Relaxed structures: Pm-3m SrTiO3(100) on P-4m2 AlGaAs2(001) [zincblende (100)]

2 cells of SrTiO3(100) on 2 of AlGaAs2(001), with [01-1] along [110]; the film is strained by +2.4% and +2.4% in the plane and −1.1% along its normal. The learned potential PET-MAD placed the film on the substrate, for up to three pairs of terminations. DFT then relaxed up to 6 Å on each side of the interface, with the rest of the substrate held and the rest of the film rigid, and the same atoms of each slab alone.

The interface (8 Al, 16 As, 8 Ga, 30 O, 10 Sr and 10 Ti atoms), relaxed in r2SCAN+rVV10:
82
Lattice="3.9959 3.9959 0 -3.9959 3.9959 0 0 0 53.76" pbc="T T F"
Ga 0 0 6.886
As -0.003 2.283 6.935
As 0 5.709 6.938
Al -1.999 5.991 8.43
Al 1.997 5.99 8.431
As -2.003 3.994 9.868
As 2.004 3.992 9.867
Ga 0 0 11.281
Ga 0 3.996 11.281
As 0 1.998 12.701
As 0 5.994 12.701
Al -1.998 1.998 14.117
Al 1.998 1.998 14.117
As -1.998 3.996 15.531
As 1.998 3.996 15.531
Ga 0 0 16.952
Ga 0 3.996 16.952
As 0 1.998 18.373
As 0 5.994 18.373
Al -1.998 1.998 19.788
Al 1.998 1.998 19.788
As -1.998 3.996 21.203
As 1.998 3.996 21.203
Ga 0 0.004 22.63
Ga 0 3.994 22.61
As 0.001 2.014 24.04
As 0 5.979 24.029
Al -1.991 5.982 25.456
Al 1.992 5.981 25.455
As -2.258 3.984 26.888
As 2.258 3.986 26.887
Ga 0 3.962 27.571
O 0.003 4.073 29.431
O -2.008 2.055 29.68
O 1.994 2.052 29.663
Ti -2.125 4.28 29.651
Ti 2.098 4.282 29.65
O -0.003 0.138 29.833
Sr -0.025 2.257 31.457
O -1.838 4.078 31.505
O 1.868 4.054 31.5
Sr -0.036 6.145 31.464
O 0.035 0.117 33.358
O -1.997 2.08 33.423
O 2.026 2.083 33.434
Ti -2.071 4.211 33.428
Ti 1.909 4.208 33.435
O 0.029 4.089 33.493
Sr -0.003 2.12 35.348
O -2.001 4.118 35.348
O 1.994 4.118 35.348
Sr -0.003 6.116 35.348
O -0.003 0.122 37.277
O -2.001 2.12 37.277
O 1.994 2.12 37.277
Ti -2.001 4.118 37.277
O -0.003 4.118 37.277
Ti 1.994 4.118 37.277
Sr -0.003 2.12 39.206
O -2.001 4.118 39.206
O 1.994 4.118 39.206
Sr -0.003 6.116 39.206
O -0.003 0.122 41.135
O -2.001 2.12 41.135
O 1.994 2.12 41.135
Ti -2.001 4.118 41.135
O -0.003 4.118 41.135
Ti 1.994 4.118 41.135
Sr 0.033 2.143 42.988
O -2.026 4.101 43.043
O 1.97 4.101 43.043
Sr 0.033 6.139 42.988
O -0.018 0.127 44.981
O -1.985 2.108 44.982
O 2.011 2.108 44.982
O -0.018 4.123 44.981
Ti -1.919 4.168 45.031
Ti 2.076 4.168 45.031
Sr 0.091 2.168 46.658
Sr 0.091 6.164 46.658
O -2.058 4.087 46.897
O 1.938 4.087 46.897

The strained slab of Pm-3m SrTiO3(100) alone (30 O, 10 Sr and 10 Ti atoms), relaxed in r2SCAN+rVV10:
50
Lattice="3.9959 3.9959 0 -3.9959 3.9959 0 0 0 30.72" pbc="T T F"
O 0.073 0.09 6.718
O -1.965 2.047 6.718
O 2.03 2.047 6.718
O 0.074 4.085 6.718
Ti -2.101 4.221 6.79
Ti 1.895 4.221 6.79
Sr -0.066 2.186 8.49
Sr -0.066 6.182 8.489
O -1.959 4.079 8.608
O 2.037 4.079 8.608
O 0.037 0.105 10.539
O -1.982 2.083 10.539
O 2.015 2.083 10.539
O 0.037 4.101 10.539
Ti -2.095 4.213 10.551
Ti 1.901 4.213 10.551
Sr -0.005 2.125 12.457
O -2.002 4.123 12.457
O 1.993 4.123 12.457
Sr -0.005 6.121 12.457
O -0.005 0.127 14.386
O -2.002 2.125 14.386
O 1.993 2.125 14.386
Ti -2.002 4.123 14.386
O -0.005 4.123 14.386
Ti 1.993 4.123 14.386
Sr -0.005 2.125 16.315
O -2.002 4.123 16.315
O 1.993 4.123 16.315
Sr -0.005 6.121 16.315
O -0.005 0.127 18.244
O -2.002 2.125 18.244
O 1.993 2.125 18.244
Ti -2.002 4.123 18.244
O -0.005 4.123 18.244
Ti 1.993 4.123 18.244
Sr 0.031 2.148 20.097
Sr 0.032 6.144 20.097
O -2.027 4.106 20.152
O 1.968 4.106 20.152
O -0.019 0.132 22.09
O -1.986 2.113 22.091
O 2.01 2.113 22.091
O -0.019 4.128 22.09
Ti -1.921 4.173 22.141
Ti 2.075 4.173 22.141
Sr 0.09 2.173 23.767
Sr 0.09 6.169 23.767
O -2.059 4.092 24.006
O 1.936 4.092 24.006

The interface (8 Al, 16 As, 8 Ga, 30 O, 10 Sr and 10 Ti atoms), relaxed in r2SCAN+rVV10:
82
Lattice="3.9959 3.9959 0 -3.9959 3.9959 0 0 0 53.76" pbc="T T F"
Ga 0 0 6.869
As -0.003 2.283 6.917
As 0 5.709 6.92
Al -1.999 5.991 8.412
Al 1.997 5.99 8.414
As -2.003 3.994 9.85
As 2.004 3.992 9.85
Ga 0 0 11.263
Ga 0 3.996 11.263
As 0 1.998 12.684
As 0 5.994 12.684
Al -1.998 1.998 14.099
Al 1.998 1.998 14.099
As -1.998 3.996 15.514
As 1.998 3.996 15.514
Ga 0 0 16.935
Ga 0 3.996 16.935
As 0 1.998 18.356
As 0 5.994 18.356
Al -1.998 1.998 19.771
Al 1.998 1.998 19.771
As -1.998 3.996 21.186
As 1.998 3.996 21.186
Ga 0 0.013 22.607
Ga 0 3.993 22.598
As 0 2.01 24.031
As 0 5.994 24.002
Al -1.979 5.984 25.429
Al 1.979 5.984 25.429
As -2.244 3.996 26.901
As 2.244 3.996 26.901
Ga 0 3.843 27.606
O 0.003 3.602 29.479
Sr -1.987 5.695 29.744
Sr 1.966 5.698 29.744
O 0 7.304 29.713
O -0.009 1.568 31.423
O -1.97 3.591 31.53
O 1.978 3.57 31.536
Ti -0.021 7.652 31.465
Ti -0.017 3.656 31.559
O 0.011 5.503 31.612
O -0.002 3.484 33.448
Sr -2.009 5.593 33.495
Sr 1.993 5.595 33.495
O 0.005 7.554 33.475
O -0.002 1.556 35.378
O -2 3.554 35.378
Ti -0.002 3.554 35.378
O 1.996 3.554 35.378
O -0.002 5.552 35.378
Ti -0.002 7.55 35.378
O -0.002 3.554 37.307
Sr -2 5.552 37.307
Sr 1.996 5.552 37.307
O -0.002 7.55 37.307
O -0.002 1.556 39.236
O -2 3.554 39.236
Ti -0.002 3.554 39.236
O 1.996 3.554 39.236
O -0.002 5.552 39.236
Ti -0.002 7.55 39.236
O -0.002 3.554 41.165
Sr -2 5.552 41.165
Sr 1.996 5.552 41.165
O -0.002 7.55 41.165
O 0.022 1.591 43.078
Ti -0.098 3.478 43.065
O -1.953 3.57 43.082
O 2.042 3.57 43.082
O 0.022 5.587 43.078
Ti -0.098 7.474 43.065
O 0.044 3.554 45.01
O 0.044 7.55 45.01
Sr -2.073 5.573 45.127
Sr 1.923 5.573 45.127
Ti -0.106 3.651 46.829
Ti -0.106 7.647 46.829
O 0.033 1.491 46.916
O -1.923 3.522 46.902
O 2.073 3.522 46.902
O 0.033 5.487 46.916

The strained slab of Pm-3m SrTiO3(100) alone (30 O, 10 Sr and 10 Ti atoms), relaxed in r2SCAN+rVV10:
50
Lattice="3.9959 3.9959 0 -3.9959 3.9959 0 0 0 30.72" pbc="T T F"
O 0.058 3.587 6.704
O 0.017 7.625 6.704
Sr -2.075 5.503 6.947
Sr 1.943 5.481 6.947
O -0.008 1.581 8.64
Ti -0.065 3.498 8.576
O -1.987 3.552 8.614
O 2.01 3.557 8.639
O -0.013 5.576 8.613
Ti -0.064 7.493 8.576
O 0.01 3.591 10.558
Sr -2.023 5.539 10.621
Sr 1.973 5.54 10.62
O 0.022 7.574 10.558
O 0 1.569 12.472
O -1.998 3.567 12.472
Ti -0.001 3.567 12.472
O 1.997 3.567 12.472
O -0.001 5.565 12.472
Ti -0.001 7.563 12.472
O -0.001 3.567 14.401
Sr -1.998 5.565 14.401
Sr 1.997 5.565 14.401
O -0.001 7.563 14.401
O 0 1.569 16.33
O -1.998 3.567 16.33
Ti -0.001 3.567 16.33
O 1.997 3.567 16.33
O -0.001 5.565 16.33
Ti -0.001 7.563 16.33
O -0.001 3.567 18.259
Sr -1.998 5.565 18.259
Sr 1.997 5.565 18.259
O -0.001 7.563 18.259
O 0.024 1.605 20.172
Ti -0.096 3.492 20.16
O -1.952 3.583 20.176
O 2.044 3.583 20.176
O 0.024 5.601 20.172
Ti -0.096 7.488 20.16
O 0.046 3.567 22.104
O 0.046 7.563 22.104
Sr -2.071 5.586 22.222
Sr 1.925 5.586 22.222
Ti -0.104 3.665 23.924
Ti -0.104 7.66 23.924
O 0.035 1.504 24.01
O -1.921 3.535 23.996
O 2.075 3.535 23.996
O 0.035 5.5 24.01
